Relaxed surfaces of Cu4ZrTi2O8 (P2/m)

Miller indices refer to the conventional cell with roughly a = 5.2 Å, b = 6.2 Å, c = 6.0 Å, beta = 107.3°. A slab's termination, or an adsorbate's site, needn't be the most stable one. Unless it was free, the lattice is the bulk crystal's, which may come from another functional.

A (010) slab (8 Cu, 16 O, 4 Ti and 2 Zr atoms), relaxed in r2SCAN with the first 15 atoms held:
30
Lattice="5.421 0 0 -1.8741 5.7113 0 0 0 25.8002" pbc="T T F"
Cu 0 0 10.558
O -0.267 1.785 10.558
O 3.813 3.926 10.558
Ti -0.937 2.856 11.983
Cu 2.71 0 12.1
O 2.878 1.809 12.185
O 0.669 3.903 12.185
Cu 0 0 13.615
O -0.072 1.823 13.615
Zr 1.773 2.856 13.615
O 3.619 3.889 13.615
O 2.878 1.809 15.045
O 0.669 3.903 15.045
Cu 2.71 0 15.13
Ti -0.937 2.856 15.247
O 0.056 1.811 7.627
O 3.491 3.9 7.627
Cu 0 0 7.732
Zr 1.773 2.856 7.872
O 2.858 1.752 9.01
O 0.688 3.96 9.01
Ti -0.937 2.856 9.13
Cu 2.71 0 9.518
Cu 0 0 16.596
O -0.182 1.816 16.617
O 3.729 3.895 16.617
Ti -0.937 2.856 18.09
Cu 2.71 0 18.846
O 3.513 1.621 18.893
O 0.034 4.091 18.893

A (12-1) slab (20 Cu, 40 O, 10 Ti and 5 Zr atoms), relaxed in r2SCAN:
75
Lattice="6.7231 0 0 1.0032 11.0557 0 0 0 26.4814" pbc="T T F"
O 4.145 7.096 7.359
O 0.239 1.973 7.592
Cu 2.465 6.547 7.745
O 2.321 10.422 7.737
O 5.317 4.642 7.85
O 0.797 5.822 7.883
Ti 1.775 0.939 8.225
Cu 5.299 1.326 8.154
Ti 5.572 6.552 8.157
Cu 1.14 9.215 8.287
Cu 3.842 3.844 8.445
Zr 0.389 3.883 8.377
O 3.648 0.624 8.536
O 6.397 8.268 8.732
O 2.284 3.057 8.866
O 5.25 6.468 10.04
O 1.54 0.848 10.151
O 4.115 9.019 10.23
O 6.917 3.456 10.302
Ti 5.893 8.182 10.502
Zr 4.473 11.006 10.562
Cu 2.478 8.308 10.657
Cu 1.074 10.991 10.706
Cu 5.301 2.771 10.772
Cu 3.902 5.521 10.765
Ti 2.059 2.861 10.856
O 3.7 1.99 11.117
O 0.865 7.623 11.211
O 6.264 10.161 11.196
O 2.53 4.578 11.447
O 1.394 2.672 12.642
O 5.384 8.058 12.649
O 4.081 10.602 12.569
O 6.899 5.174 12.939
Cu 2.455 9.972 13.112
Cu 6.723 1.691 13.241
Cu 3.863 7.219 13.241
Zr 7.225 7.219 13.241
Ti 5.809 10.027 13.231
Ti 1.917 4.411 13.25
Cu 5.271 4.467 13.369
O 7.551 9.264 13.543
O 5.329 0.711 13.839
O 2.343 6.381 13.832
O 3.645 3.836 13.912
O 5.197 9.86 15.035
O 1.462 4.277 15.285
O 6.862 6.815 15.27
O 3.023 1.392 15.364
Ti 4.664 0.522 15.626
Cu 1.422 0.611 15.709
Cu 3.825 8.918 15.716
Cu 6.653 3.447 15.776
Cu 5.248 6.13 15.824
Zr 3.253 3.432 15.919
Ti 1.833 6.256 15.979
O 7.532 10.982 16.179
O 5.183 2.535 16.331
O 3.612 5.42 16.252
O 2.476 7.971 16.442
O 4.439 0.326 17.616
O 1.33 6.17 17.749
O 3.075 2.758 17.946
Cu 3.884 10.594 18.036
Zr 7.337 10.555 18.104
Cu 6.586 5.223 18.195
Cu 1.424 2.057 18.328
Ti 4.948 2.443 18.256
Ti 2.154 7.886 18.325
O 6.929 8.616 18.598
O 2.409 9.796 18.632
O 5.405 4.016 18.745
Cu 5.261 7.891 18.736
O 6.484 1.41 18.89
O 3.581 7.342 19.122

A (11-1) slab (24 Cu, 48 O, 12 Ti and 6 Zr atoms), relaxed in r2SCAN:
90
Lattice="8.1721 0 0 -3.4664 12.5959 0 0 0 26.0362" pbc="T T F"
O -1.09 11.144 7.333
O 5.207 5.078 7.554
Cu 2.466 0.196 8.077
Cu 5.139 6.789 8.076
O 5.642 2.391 8.428
Ti 4.407 3.869 8.442
O -0.184 8.591 8.412
O 5.089 8.565 8.352
Ti -1.6 9.921 8.444
O 2.624 4.601 8.647
O 2.58 1.936 8.686
O 4.942 10.947 9.018
Zr 1.329 3.325 9.532
O -0.546 4.108 9.496
Cu 2.58 6.222 9.474
Zr 3.653 9.517 9.499
O 1.819 10.341 9.458
Cu -3.301 12.593 9.653
Cu 3.743 1.234 9.979
Ti 6.411 2.67 10.002
Ti 0.515 8.876 9.989
O -0.001 1.708 10.207
O 4.989 3.944 10.249
O 2.383 7.886 10.19
O -0.846 10.182 10.214
Cu -0.496 5.781 10.259
Cu 1.892 11.965 10.309
O 5.377 1.132 10.951
O -0.359 7.447 10.966
Cu -1.03 11.77 11.09
Cu 4.729 5.449 11.206
O 1.641 3.341 11.469
O 3.945 9.614 11.459
O 2.114 0.669 12.1
O 4.456 6.977 12.107
Ti 0.555 1.809 12.199
O 7.002 2.934 12.226
Cu 1.763 5.015 12.166
Ti 2.897 8.102 12.203
Cu 4.045 11.295 12.161
O 1.215 9.231 12.251
O 7.548 0.428 12.742
O 1.735 6.715 12.773
Zr 5.752 1.439 13.018
Cu 6.885 4.584 13.026
Zr -0.067 7.737 13.018
Cu 1.153 10.891 13.01
O 3.957 2.451 13.294
O -1.869 8.76 13.263
Ti 2.778 1.07 13.837
O -1.348 6.244 13.785
Ti 5.142 7.373 13.833
O 1.036 12.541 13.81
O 1.218 2.21 13.936
Cu 3.993 4.179 13.875
O 3.582 8.497 13.929
Cu -1.896 10.459 13.87
O 4.093 5.86 14.577
O -1.775 12.134 14.567
Cu 3.309 10.026 14.83
Cu 0.897 3.705 14.946
O 6.128 1.747 15.085
O 0.226 8.027 15.071
Cu 6.146 3.51 15.727
O 3.333 1.171 15.83
O 0.712 5.293 15.822
O 5.656 7.589 15.846
Cu 0.362 9.694 15.777
O 3.049 11.53 15.787
Ti 5.094 0.209 16.034
Ti -0.648 6.599 16.047
Cu -0.41 1.645 16.057
Cu 3.168 2.881 16.384
Zr 4.385 5.958 16.538
O 0.413 11.367 16.54
Zr -1.462 12.149 16.504
O 6.219 5.134 16.578
Cu 5.458 9.253 16.562
O 3.096 4.528 17.018
O 0.753 0.943 17.35
O -2.758 10.874 17.389
O 5.863 0.488 17.609
Ti 1.467 5.553 17.592
O 0.05 6.884 17.624
Ti 3.632 11.605 17.594
O 2.95 6.91 17.684
Cu 0.867 2.682 17.959
Cu 2.9 8.686 17.96
O 2.831 10.396 18.483
O 0.956 4.331 18.703

A (110) slab (24 Cu, 48 O, 12 Ti and 6 Zr atoms), relaxed in r2SCAN:
90
Lattice="8.1721 0 0 -2.4864 11.762 0 0 0 26.8186" pbc="T T F"
Cu 7.445 0.219 8.032
O 6.134 1.601 8.058
O 3.744 7.78 8.097
O 5.794 10.302 8.109
Cu 3.956 6.079 8.526
Cu 5.136 0.232 8.708
O -0.515 3.945 8.693
O 4.165 4.295 8.792
O 2.286 10.268 9.042
Zr 4.131 9.329 9.096
Zr 5.919 3.225 9.231
O 0.43 8.336 9.199
Ti -1.089 9.443 9.16
O 2.037 2.502 9.387
Cu 0.949 6.653 9.7
Cu 2.153 0.736 9.893
O 5.923 8.331 9.945
Ti 0.51 3.321 10.068
O 1.496 4.968 10.091
O -0.203 10.689 10.128
Ti 3.089 3.95 10.25
Cu 6.002 6.585 10.498
Ti 1.394 9.436 10.488
Cu 7.375 0.572 10.747
O 7.218 2.361 10.668
O 4.494 2.755 10.928
O 6.083 4.797 10.86
O 3.105 8.621 10.934
O 4.753 10.549 10.861
Cu 4.483 0.959 11.355
Cu 3.355 6.86 11.385
O 3.491 5.077 11.836
O 2.092 10.932 11.803
O 1.58 3.083 11.878
O 0.39 8.843 11.991
Ti 5.282 4.07 12.402
Ti 3.959 9.971 12.441
Cu 1.593 1.329 12.487
Cu 0.314 7.115 12.515
O 0.378 5.441 13.169
O 5.496 9.145 13.227
O -0.854 11.392 13.156
O 6.721 3.244 13.3
Cu 5.632 7.338 13.301
Zr 2.156 4.392 13.409
Zr 0.913 10.273 13.409
Cu 6.853 1.445 13.517
O 5.764 5.539 13.518
O 3.935 3.342 13.65
O 4.502 11.4 13.592
O 2.68 9.153 13.663
Cu 3.999 1.668 14.303
Cu 2.72 7.454 14.332
Ti -0.969 4.713 14.417
Ti -2.132 10.574 14.378
O 1.437 11.702 14.828
O 2.733 5.7 14.941
O 0.821 3.706 14.982
O -0.266 9.613 15.015
Cu 0.958 1.923 15.434
Cu -0.17 7.824 15.463
O 1.208 0.162 15.884
O -0.182 6.028 15.891
O 6.402 3.986 15.959
O 5.245 9.996 15.957
Cu 5.11 8.211 16.072
O 5.267 6.422 16.15
Cu 6.483 2.198 16.32
Ti 0.433 11.109 16.33
Ti 1.224 4.833 16.569
O 2.817 3.815 16.727
O 2.029 9.856 16.691
Ti 3.803 5.462 16.75
O 6.562 0.452 16.874
Cu 2.16 8.047 16.926
Cu 3.364 2.13 17.119
O 2.276 6.281 17.432
O 3.883 0.447 17.619
Zr 6.566 5.558 17.588
Ti 2.915 11.102 17.658
Zr -2.304 11.216 17.723
O -0.46 10.277 17.776
O 0.148 4.488 18.026
O 4.828 4.838 18.125
Cu -0.823 8.551 18.111
Cu 0.357 2.704 18.293
O 0.569 1.003 18.722
O 4.205 10.243 18.709
O 6.351 7.182 18.76
Cu 5.04 8.564 18.786
